Relaxed structures from a DFT study of these cases:
- a 2-atom Ni cluster on bare tetragonal W2N(001), of the β-Mo2N type
- a single Ni adatom on bare tetragonal W2N(001), of the β-Mo2N type
- a 3-atom Ni cluster on bare tetragonal W2N(001), of the β-Mo2N type
- a 4-atom Ni cluster on bare tetragonal W2N(001), of the β-Mo2N type
- a 5-atom Ni cluster on bare tetragonal W2N(001), of the β-Mo2N type
- a 6-atom Ni cluster on bare tetragonal W2N(001), of the β-Mo2N type

They can include metastable forms and reference structures, such as a clean host or a free molecule. Learned potentials proposed many of the starting structures, and made any amorphous part.

A slab (N32Ni6W64), relaxed in PBEsol with the first 48 atoms held:
102
Lattice="12.1025 0 0 0 12.1025 0 0 0 24.8" pbc="T T F"
W 3.026 0 2
W 9.077 0 2
W 0 3.026 2
W 6.051 3.026 2
W 3.026 6.051 2
W 9.077 6.051 2
W 0 9.077 2
W 6.051 9.077 2
N 4.538 1.513 2.143
N 10.59 1.513 2.143
N 1.513 4.538 2.143
N 7.564 4.538 2.143
N 4.538 7.564 2.143
N 10.59 7.564 2.143
N 1.513 10.59 2.143
N 7.564 10.59 2.143
W 0 0 2.286
W 6.051 0 2.286
W 3.026 3.026 2.286
W 9.077 3.026 2.286
W 0 6.051 2.286
W 6.051 6.051 2.286
W 3.026 9.077 2.286
W 9.077 9.077 2.286
W 1.513 1.513 3.96
W 7.564 1.513 3.96
W 4.538 4.538 3.96
W 10.59 4.538 3.96
W 1.513 7.564 3.96
W 7.564 7.564 3.96
W 4.538 10.59 3.96
W 10.59 10.59 3.96
N 3.026 0 4.103
N 9.077 0 4.103
N 0 3.026 4.103
N 6.051 3.026 4.103
N 3.026 6.051 4.103
N 9.077 6.051 4.103
N 0 9.077 4.103
N 6.051 9.077 4.103
W 4.538 1.513 4.246
W 10.59 1.513 4.246
W 1.513 4.538 4.246
W 7.564 4.538 4.246
W 4.538 7.564 4.246
W 10.59 7.564 4.246
W 1.513 10.59 4.246
W 7.564 10.59 4.246
W 9.081 9.073 5.968
W 0.019 0.026 6.114
W 6.013 0.048 6.106
N 1.514 1.523 6.058
N 7.556 1.52 6.062
W 3.027 3.033 6.102
W 9.069 3.025 6.105
N 4.538 4.536 6.055
N 10.596 4.531 6.066
W 0.04 6.017 6.106
W 6.051 6.047 6.136
N 1.521 7.557 6.059
N 7.555 7.566 6.075
W 3.024 9.079 6.092
N 4.528 10.602 6.059
N 10.58 10.586 6.111
W 3.045 0.035 6.306
W 9.125 0.043 6.311
W 6.023 3.013 6.314
W 0.031 3.056 6.31
W 3.003 6.016 6.307
W 9.025 5.996 6.276
W 5.988 9.023 6.281
W 0.037 9.112 6.303
W 1.55 1.547 8.05
W 4.518 1.53 7.972
W 10.543 1.553 8.022
W 1.513 4.533 7.975
W 4.517 4.52 8.047
W 7.607 4.552 8.019
W 10.545 7.525 8.042
W 4.53 7.585 8.016
N 8.945 8.943 7.979
W 1.561 10.545 8.017
W 7.595 1.43 8.084
W 10.544 4.638 8.083
W 7.447 7.413 8.126
W 1.442 7.591 8.078
W 7.519 10.55 8.055
W 4.623 10.573 8.077
W 10.842 10.796 8.149
N 3.032 9.071 8.241
N 0.128 0.126 8.331
N 5.98 0.082 8.275
N 9.068 3.038 8.259
N 5.959 5.946 8.339
N 0.059 6 8.283
N 3.027 3.041 8.352
Ni 6.075 9.024 9.447
Ni 11.949 9.038 9.393
Ni 9.085 11.947 9.402
Ni 9.107 6.236 9.555
Ni 9.525 9.389 9.689
Ni 7.555 10.474 10.416

A slab (N32Ni6W64), relaxed in PBEsol with the first 48 atoms held:
102
Lattice="12.1025 0 0 0 12.1025 0 0 0 24.8" pbc="T T F"
W 3.026 0 2
W 9.077 0 2
W 0 3.026 2
W 6.051 3.026 2
W 3.026 6.051 2
W 9.077 6.051 2
W 0 9.077 2
W 6.051 9.077 2
N 4.538 1.513 2.143
N 10.59 1.513 2.143
N 1.513 4.538 2.143
N 7.564 4.538 2.143
N 4.538 7.564 2.143
N 10.59 7.564 2.143
N 1.513 10.59 2.143
N 7.564 10.59 2.143
W 0 0 2.286
W 6.051 0 2.286
W 3.026 3.026 2.286
W 9.077 3.026 2.286
W 0 6.051 2.286
W 6.051 6.051 2.286
W 3.026 9.077 2.286
W 9.077 9.077 2.286
W 1.513 1.513 3.96
W 7.564 1.513 3.96
W 4.538 4.538 3.96
W 10.59 4.538 3.96
W 1.513 7.564 3.96
W 7.564 7.564 3.96
W 4.538 10.59 3.96
W 10.59 10.59 3.96
N 3.026 0 4.103
N 9.077 0 4.103
N 0 3.026 4.103
N 6.051 3.026 4.103
N 3.026 6.051 4.103
N 9.077 6.051 4.103
N 0 9.077 4.103
N 6.051 9.077 4.103
W 4.538 1.513 4.246
W 10.59 1.513 4.246
W 1.513 4.538 4.246
W 7.564 4.538 4.246
W 4.538 7.564 4.246
W 10.59 7.564 4.246
W 1.513 10.59 4.246
W 7.564 10.59 4.246
N 7.539 1.524 6.038
W 0.061 5.987 6.021
N 1.516 7.558 6.046
W 9.095 9.102 6.036
N 4.53 10.597 6.043
W 6 0.038 6.068
N 1.525 1.504 6.059
W 3.031 3.003 6.114
W 9.13 2.982 6.076
N 4.549 4.546 6.085
N 10.599 4.523 6.066
N 7.546 7.581 6.113
W 3 9.109 6.098
N 10.594 10.6 6.085
W 0 12.097 6.111
W 3.026 0.001 6.313
W 9.069 0.015 6.289
W 5.973 3.006 6.322
W 12.1 2.992 6.31
W 3.039 6.049 6.284
W 8.98 6.007 6.265
W 6.056 6.057 6.26
W 6.031 9.08 6.325
W 0.07 9.167 6.283
W 10.6 7.531 7.752
W 7.651 4.449 7.942
W 4.527 1.506 7.971
W 7.561 1.537 8.022
W 10.597 1.487 8.015
W 1.498 4.495 7.988
W 1.459 10.576 8.043
W 4.517 10.603 8.036
W 7.514 10.73 7.987
W 1.453 1.506 8.082
W 10.516 4.544 8.116
N 0.118 5.988 8.15
W 4.411 7.534 8.059
W 1.509 7.634 8.068
W 7.81 7.962 8.138
W 10.498 10.549 8.131
W 4.356 4.568 8.156
N 6 0.055 8.33
N 3.03 2.928 8.31
N 9.091 2.949 8.295
N 3.038 9.133 8.311
N 12.046 12.053 8.273
Ni 6.426 6.145 9.033
N 8.621 9.736 9.151
N 4.602 6.082 9.328
Ni 8.928 6.14 9.328
Ni 12.086 3.084 9.383
Ni 12.001 8.955 9.364
Ni 11.317 6.538 9.781
Ni 9.717 8.45 9.789

A slab (N32Ni6W64), relaxed in PBEsol with the first 48 atoms held:
102
Lattice="12.1025 0 0 0 12.1025 0 0 0 24.8" pbc="T T F"
W 3.026 0 2
W 9.077 0 2
W 0 3.026 2
W 6.051 3.026 2
W 3.026 6.051 2
W 9.077 6.051 2
W 0 9.077 2
W 6.051 9.077 2
N 4.538 1.513 2.143
N 10.59 1.513 2.143
N 1.513 4.538 2.143
N 7.564 4.538 2.143
N 4.538 7.564 2.143
N 10.59 7.564 2.143
N 1.513 10.59 2.143
N 7.564 10.59 2.143
W 0 0 2.286
W 6.051 0 2.286
W 3.026 3.026 2.286
W 9.077 3.026 2.286
W 0 6.051 2.286
W 6.051 6.051 2.286
W 3.026 9.077 2.286
W 9.077 9.077 2.286
W 1.513 1.513 3.96
W 7.564 1.513 3.96
W 4.538 4.538 3.96
W 10.59 4.538 3.96
W 1.513 7.564 3.96
W 7.564 7.564 3.96
W 4.538 10.59 3.96
W 10.59 10.59 3.96
N 3.026 0 4.103
N 9.077 0 4.103
N 0 3.026 4.103
N 6.051 3.026 4.103
N 3.026 6.051 4.103
N 9.077 6.051 4.103
N 0 9.077 4.103
N 6.051 9.077 4.103
W 4.538 1.513 4.246
W 10.59 1.513 4.246
W 1.513 4.538 4.246
W 7.564 4.538 4.246
W 4.538 7.564 4.246
W 10.59 7.564 4.246
W 1.513 10.59 4.246
W 7.564 10.59 4.246
N 4.533 4.543 6.039
N 4.545 10.565 6.038
N 10.602 10.569 6.024
W 5.993 0.021 6.068
N 1.541 1.511 6.092
N 7.554 1.543 6.056
W 3.029 3.033 6.123
W 9.041 3.119 6.141
N 10.6 4.558 6.087
W 0.027 6.052 6.096
W 6.027 6.064 6.08
N 1.535 7.546 6.053
N 7.542 7.557 6.068
W 3.021 9.036 6.099
W 9.063 9.034 6.14
W 0.11 12.075 6.124
W 8.983 12.038 6.204
W 6.046 3.011 6.301
W 0.073 3.104 6.318
W 3.056 6.052 6.33
W 9.045 6.056 6.283
W 6.017 9.014 6.316
W 12.096 9.075 6.292
W 3.074 12.09 6.291
W 10.532 1.381 7.753
W 4.59 1.527 7.949
W 7.566 10.627 7.94
W 1.515 4.545 8.033
W 4.579 4.521 8.038
W 4.537 7.558 7.979
W 4.557 10.55 8.026
W 10.576 10.667 8.04
W 7.495 1.317 8.064
W 7.637 4.552 8.072
W 1.475 7.648 8.077
W 1.726 1.482 8.196
W 10.542 4.716 8.192
W 7.59 7.481 8.151
W 10.521 7.522 8.165
W 1.637 10.669 8.175
N 3.114 3.057 8.323
N 6.031 6.047 8.29
N 0.068 6.086 8.265
N 3.068 9.048 8.306
N 5.954 12.045 8.33
Ni 11.958 2.856 8.982
Ni 9.157 2.628 9.294
Ni 11.998 9.253 9.295
N 1.644 0.011 9.437
Ni 9.239 0.024 9.445
Ni 11.89 0.106 9.418
N 9.048 4.476 9.377
N 9.045 7.615 9.41
Ni 9.043 9.448 9.433

A slab (N32Ni6W64, net moment 2 μB), relaxed in PBEsol with the first 48 atoms held:
102
Lattice="12.1025 0 0 0 12.1025 0 0 0 24.8" pbc="T T F"
W 3.026 0 2
W 9.077 0 2
W 0 3.026 2
W 6.051 3.026 2
W 3.026 6.051 2
W 9.077 6.051 2
W 0 9.077 2
W 6.051 9.077 2
N 4.538 1.513 2.143
N 10.59 1.513 2.143
N 1.513 4.538 2.143
N 7.564 4.538 2.143
N 4.538 7.564 2.143
N 10.59 7.564 2.143
N 1.513 10.59 2.143
N 7.564 10.59 2.143
W 0 0 2.286
W 6.051 0 2.286
W 3.026 3.026 2.286
W 9.077 3.026 2.286
W 0 6.051 2.286
W 6.051 6.051 2.286
W 3.026 9.077 2.286
W 9.077 9.077 2.286
W 1.513 1.513 3.96
W 7.564 1.513 3.96
W 4.538 4.538 3.96
W 10.59 4.538 3.96
W 1.513 7.564 3.96
W 7.564 7.564 3.96
W 4.538 10.59 3.96
W 10.59 10.59 3.96
N 3.026 0 4.103
N 9.077 0 4.103
N 0 3.026 4.103
N 6.051 3.026 4.103
N 3.026 6.051 4.103
N 9.077 6.051 4.103
N 0 9.077 4.103
N 6.051 9.077 4.103
W 4.538 1.513 4.246
W 10.59 1.513 4.246
W 1.513 4.538 4.246
W 7.564 4.538 4.246
W 4.538 7.564 4.246
W 10.59 7.564 4.246
W 1.513 10.59 4.246
W 7.564 10.59 4.246
W 6.06 0 6.13
N 1.521 1.506 6.059
N 7.572 1.51 6.074
W 3.027 3.034 6.13
W 9.121 2.982 6.131
N 4.539 4.544 6.076
N 10.594 4.531 6.074
W -0.001 6.044 6.132
W 6.015 6.087 6.142
N 1.505 7.57 6.059
N 7.558 7.564 6.076
W 3.005 9.097 6.109
W 9.068 9.076 6.131
N 4.533 10.597 6.059
N 10.595 10.581 6.058
W 0.017 12.086 6.112
W 5.974 2.947 6.302
W 0.035 3.024 6.313
W 2.992 6.052 6.313
W 9.156 6.13 6.3
W 0.009 9.086 6.312
W 6.051 9.11 6.313
W 3.015 12.091 6.313
W 9.078 12.067 6.313
W 7.58 4.526 7.751
W 10.663 1.44 7.956
W 1.516 4.538 7.985
W 4.457 7.644 7.956
W 1.512 10.589 7.966
W 7.564 10.587 7.985
W 1.52 1.502 8.055
W 4.562 1.538 8.053
W 7.559 1.494 8.106
W 4.525 4.539 8.108
W 10.607 4.546 8.105
W 10.563 7.541 8.055
W 1.504 7.571 8.055
W 7.565 7.574 8.108
W 4.531 10.597 8.055
W 10.601 10.583 8.055
N 9.255 2.848 8.335
N 2.986 3.019 8.306
N 0.042 6.056 8.31
N 5.859 6.242 8.346
N 2.976 9.126 8.349
N 9.082 9.117 8.307
N 6.046 12.061 8.308
N 0.045 12.057 8.35
Ni 6.08 3.053 9.364
Ni 9.049 6.022 9.372
Ni 8.494 3.605 9.846
Ni 6.636 5.464 9.832
Ni 6.764 3.745 11.413
Ni 8.349 5.329 11.417

A slab (N32Ni6W64, net moment 1.5 μB), relaxed in r2SCAN+rVV10 with the first 48 atoms held:
102
Lattice="12.1025 0 0 0 12.1025 0 0 0 24.8" pbc="T T F"
W 3.026 0 2
W 9.077 0 2
W 0 3.026 2
W 6.051 3.026 2
W 3.026 6.051 2
W 9.077 6.051 2
W 0 9.077 2
W 6.051 9.077 2
N 4.538 1.513 2.143
N 10.59 1.513 2.143
N 1.513 4.538 2.143
N 7.564 4.538 2.143
N 4.538 7.564 2.143
N 10.59 7.564 2.143
N 1.513 10.59 2.143
N 7.564 10.59 2.143
W 0 0 2.286
W 6.051 0 2.286
W 3.026 3.026 2.286
W 9.077 3.026 2.286
W 0 6.051 2.286
W 6.051 6.051 2.286
W 3.026 9.077 2.286
W 9.077 9.077 2.286
W 1.513 1.513 3.96
W 7.564 1.513 3.96
W 4.538 4.538 3.96
W 10.59 4.538 3.96
W 1.513 7.564 3.96
W 7.564 7.564 3.96
W 4.538 10.59 3.96
W 10.59 10.59 3.96
N 3.026 0 4.103
N 9.077 0 4.103
N 0 3.026 4.103
N 6.051 3.026 4.103
N 3.026 6.051 4.103
N 9.077 6.051 4.103
N 0 9.077 4.103
N 6.051 9.077 4.103
W 4.538 1.513 4.246
W 10.59 1.513 4.246
W 1.513 4.538 4.246
W 7.564 4.538 4.246
W 4.538 7.564 4.246
W 10.59 7.564 4.246
W 1.513 10.59 4.246
W 7.564 10.59 4.246
W 9.08 9.074 5.921
W 12.099 0.001 6.14
W 5.996 0.054 6.117
N 1.506 1.515 6.061
N 7.552 1.522 6.068
W 3.023 3.029 6.1
W 9.071 3.019 6.071
N 4.538 4.544 6.061
N 10.595 4.526 6.07
W 0.062 5.99 6.109
W 6.052 6.055 6.141
N 1.524 7.558 6.069
N 7.566 7.586 6.098
W 3.03 9.084 6.069
N 4.527 10.603 6.065
N 10.569 10.585 6.1
W 3.036 0.037 6.328
W 9.135 0.069 6.321
W 0.03 3.047 6.33
W 6.016 3.017 6.33
W 3.005 6.019 6.328
W 9.008 5.979 6.291
W 5.982 9.02 6.322
W 0.072 9.147 6.294
W 4.506 1.544 7.977
W 10.536 1.529 8.038
W 1.524 4.527 7.982
W 7.636 4.541 8.037
W 4.519 7.613 8.037
W 10.594 7.558 7.98
N 9.067 9.08 7.952
W 1.513 10.519 8.038
W 7.588 10.564 8.039
W 7.558 1.416 8.098
W 1.516 1.52 8.061
W 4.529 4.535 8.061
W 10.547 4.663 8.092
W 1.395 7.603 8.09
W 4.634 10.601 8.096
N 9.079 3.029 8.223
W 7.474 7.385 8.158
N 3.023 9.076 8.219
W 10.763 10.695 8.16
N 5.968 0.085 8.313
N 0.064 5.99 8.311
N 0.089 0.079 8.363
N 3.017 3.033 8.367
N 5.972 5.96 8.362
Ni 6.136 9.058 9.406
Ni 9.083 12 9.432
Ni 11.861 9.002 9.535
Ni 9.164 6.317 9.557
Ni 9.386 8.821 9.873
Ni 7.737 10.387 10.407

A slab (N32Ni6W64), relaxed in RPBE with the first 48 atoms held:
102
Lattice="12.1025 0 0 0 12.1025 0 0 0 24.8" pbc="T T F"
W 3.026 0 2
W 9.077 0 2
W 0 3.026 2
W 6.051 3.026 2
W 3.026 6.051 2
W 9.077 6.051 2
W 0 9.077 2
W 6.051 9.077 2
N 4.538 1.513 2.143
N 10.59 1.513 2.143
N 1.513 4.538 2.143
N 7.564 4.538 2.143
N 4.538 7.564 2.143
N 10.59 7.564 2.143
N 1.513 10.59 2.143
N 7.564 10.59 2.143
W 0 0 2.286
W 6.051 0 2.286
W 3.026 3.026 2.286
W 9.077 3.026 2.286
W 0 6.051 2.286
W 6.051 6.051 2.286
W 3.026 9.077 2.286
W 9.077 9.077 2.286
W 1.513 1.513 3.96
W 7.564 1.513 3.96
W 4.538 4.538 3.96
W 10.59 4.538 3.96
W 1.513 7.564 3.96
W 7.564 7.564 3.96
W 4.538 10.59 3.96
W 10.59 10.59 3.96
N 3.026 0 4.103
N 9.077 0 4.103
N 0 3.026 4.103
N 6.051 3.026 4.103
N 3.026 6.051 4.103
N 9.077 6.051 4.103
N 0 9.077 4.103
N 6.051 9.077 4.103
W 4.538 1.513 4.246
W 10.59 1.513 4.246
W 1.513 4.538 4.246
W 7.564 4.538 4.246
W 4.538 7.564 4.246
W 10.59 7.564 4.246
W 1.513 10.59 4.246
W 7.564 10.59 4.246
W 9.078 9.076 6.009
N 1.512 1.519 6.118
N 7.555 1.518 6.127
N 4.544 4.541 6.118
N 10.595 4.53 6.129
N 1.521 7.556 6.124
N 7.565 7.576 6.139
N 4.531 10.601 6.123
W 0.003 0.008 6.199
W 6.023 0.036 6.194
W 3.028 3.027 6.177
W 9.071 3.019 6.188
W 0.037 6.018 6.189
W 6.06 6.054 6.217
W 3.026 9.083 6.174
N 10.577 10.586 6.16
W 3.043 0.033 6.394
W 9.116 0.042 6.386
W 6.024 3.015 6.405
W 0.028 3.053 6.396
W 3.004 6.018 6.393
W 9.034 6.002 6.354
W 6.003 9.042 6.368
W 0.045 9.115 6.364
W 4.512 1.533 8.085
W 10.543 1.504 8.136
W 1.519 4.529 8.086
W 7.621 4.568 8.129
W 4.547 7.595 8.128
N 9.025 9.025 8.068
W 1.505 10.531 8.127
W 7.608 1.421 8.198
W 1.527 1.527 8.15
W 4.514 4.524 8.151
W 10.53 4.653 8.19
W 7.484 7.432 8.238
W 1.42 7.614 8.189
W 10.569 7.556 8.155
W 4.625 10.555 8.188
W 7.549 10.562 8.235
W 10.759 10.693 8.258
N 5.972 0.083 8.422
N 9.077 3.034 8.401
N 0.064 5.994 8.434
N 3.026 9.074 8.382
N 0.086 0.078 8.469
N 3.016 3.03 8.514
N 5.972 5.958 8.478
Ni 6.087 9.015 9.675
Ni 11.922 9.028 9.717
Ni 9.108 11.981 9.676
Ni 9.139 6.341 9.803
Ni 9.404 9.258 9.954
Ni 7.506 10.556 10.691

A slab (N32Ni6W64, net moment 2.3 μB), relaxed in r2SCAN+rVV10 with the first 48 atoms held:
102
Lattice="12.1025 0 0 0 12.1025 0 0 0 24.8" pbc="T T F"
W 3.026 0 2
W 9.077 0 2
W 0 3.026 2
W 6.051 3.026 2
W 3.026 6.051 2
W 9.077 6.051 2
W 0 9.077 2
W 6.051 9.077 2
N 4.538 1.513 2.143
N 10.59 1.513 2.143
N 1.513 4.538 2.143
N 7.564 4.538 2.143
N 4.538 7.564 2.143
N 10.59 7.564 2.143
N 1.513 10.59 2.143
N 7.564 10.59 2.143
W 0 0 2.286
W 6.051 0 2.286
W 3.026 3.026 2.286
W 9.077 3.026 2.286
W 0 6.051 2.286
W 6.051 6.051 2.286
W 3.026 9.077 2.286
W 9.077 9.077 2.286
W 1.513 1.513 3.96
W 7.564 1.513 3.96
W 4.538 4.538 3.96
W 10.59 4.538 3.96
W 1.513 7.564 3.96
W 7.564 7.564 3.96
W 4.538 10.59 3.96
W 10.59 10.59 3.96
N 3.026 0 4.103
N 9.077 0 4.103
N 0 3.026 4.103
N 6.051 3.026 4.103
N 3.026 6.051 4.103
N 9.077 6.051 4.103
N 0 9.077 4.103
N 6.051 9.077 4.103
W 4.538 1.513 4.246
W 10.59 1.513 4.246
W 1.513 4.538 4.246
W 7.564 4.538 4.246
W 4.538 7.564 4.246
W 10.59 7.564 4.246
W 1.513 10.59 4.246
W 7.564 10.59 4.246
W 6.057 0.006 6.136
N 1.522 1.508 6.067
N 7.57 1.512 6.077
W 3.031 3.032 6.134
W 9.106 2.996 6.068
N 4.538 4.544 6.077
N 10.591 4.532 6.078
W 12.097 6.045 6.136
W 6.024 6.079 6.079
N 1.504 7.569 6.067
N 7.559 7.565 6.077
W 3.013 9.09 6.122
W 9.07 9.072 6.133
N 4.533 10.598 6.067
N 10.595 10.581 6.067
W 0.011 12.091 6.124
W 0.024 3.016 6.329
W 5.977 2.952 6.328
W 3.002 6.063 6.328
W 9.152 6.126 6.327
W 0.018 9.096 6.334
W 6.04 9.1 6.329
W 3.007 12.084 6.334
W 9.087 12.078 6.328
W 7.571 4.532 7.844
W 10.622 1.481 7.955
W 1.515 4.537 7.98
W 4.5 7.603 7.956
W 1.512 10.589 7.981
W 7.565 10.588 7.979
W 1.506 1.503 8.071
W 4.545 1.524 8.063
W 7.525 1.461 8.123
W 4.496 4.506 8.123
W 10.642 4.578 8.123
W 1.516 7.572 8.071
W 7.598 7.606 8.123
W 10.578 7.557 8.062
W 4.53 10.586 8.07
W 10.6 10.597 8.07
N 9.178 2.925 8.224
N 5.941 6.161 8.239
N 2.971 3.011 8.336
N 0.056 6.068 8.342
N 9.091 9.131 8.336
N 6.035 12.047 8.341
N 2.995 9.108 8.369
N 0.027 12.075 8.37
Ni 6.084 3.057 9.356
Ni 9.046 6.018 9.358
Ni 8.539 3.565 9.873
Ni 6.6 5.504 9.87
Ni 6.772 3.737 11.425
Ni 8.364 5.33 11.427

A slab (N32Ni6W64, net moment 2.3 μB), relaxed in RPBE with the first 48 atoms held:
102
Lattice="12.1025 0 0 0 12.1025 0 0 0 24.8" pbc="T T F"
W 3.026 0 2
W 9.077 0 2
W 0 3.026 2
W 6.051 3.026 2
W 3.026 6.051 2
W 9.077 6.051 2
W 0 9.077 2
W 6.051 9.077 2
N 4.538 1.513 2.143
N 10.59 1.513 2.143
N 1.513 4.538 2.143
N 7.564 4.538 2.143
N 4.538 7.564 2.143
N 10.59 7.564 2.143
N 1.513 10.59 2.143
N 7.564 10.59 2.143
W 0 0 2.286
W 6.051 0 2.286
W 3.026 3.026 2.286
W 9.077 3.026 2.286
W 0 6.051 2.286
W 6.051 6.051 2.286
W 3.026 9.077 2.286
W 9.077 9.077 2.286
W 1.513 1.513 3.96
W 7.564 1.513 3.96
W 4.538 4.538 3.96
W 10.59 4.538 3.96
W 1.513 7.564 3.96
W 7.564 7.564 3.96
W 4.538 10.59 3.96
W 10.59 10.59 3.96
N 3.026 0 4.103
N 9.077 0 4.103
N 0 3.026 4.103
N 6.051 3.026 4.103
N 3.026 6.051 4.103
N 9.077 6.051 4.103
N 0 9.077 4.103
N 6.051 9.077 4.103
W 4.538 1.513 4.246
W 10.59 1.513 4.246
W 1.513 4.538 4.246
W 7.564 4.538 4.246
W 4.538 7.564 4.246
W 10.59 7.564 4.246
W 1.513 10.59 4.246
W 7.564 10.59 4.246
N 1.517 1.513 6.126
N 7.57 1.514 6.137
N 4.54 4.545 6.136
N 10.589 4.532 6.137
N 1.509 7.564 6.126
N 7.558 7.563 6.136
N 4.538 10.594 6.126
N 10.59 10.586 6.126
W 6.066 0.004 6.211
W 3.03 3.04 6.211
W 9.097 3.005 6.192
W 12.099 6.037 6.211
W 6.032 6.071 6.193
W 3.022 9.081 6.197
W 9.062 9.073 6.211
W 0.004 12.099 6.197
W 0.025 3.026 6.407
W 5.998 2.973 6.382
W 3.001 6.051 6.407
W 9.13 6.105 6.382
W 0.013 9.089 6.394
W 6.051 9.102 6.407
W 3.013 12.09 6.394
W 9.077 12.078 6.407
W 7.565 4.538 7.998
W 10.627 1.476 8.071
W 1.513 4.538 8.096
W 4.501 7.602 8.071
W 1.513 10.589 8.078
W 7.564 10.59 8.095
W 1.512 1.493 8.162
W 4.562 1.536 8.16
W 7.518 1.516 8.22
W 4.541 4.493 8.22
W 10.587 4.585 8.22
W 10.567 7.541 8.159
W 1.514 7.583 8.162
W 7.61 7.562 8.22
W 4.519 10.59 8.161
W 10.609 10.591 8.161
N 9.181 2.921 8.444
N 5.946 6.157 8.443
N 2.976 3.014 8.457
N 0.05 6.063 8.457
N 2.997 9.106 8.51
N 9.089 9.127 8.456
N 0.029 12.074 8.51
N 6.04 12.053 8.457
Ni 6.051 3.026 9.658
Ni 9.078 6.053 9.657
Ni 8.515 3.588 10.12
Ni 6.612 5.491 10.118
Ni 6.756 3.734 11.768
Ni 8.37 5.348 11.768
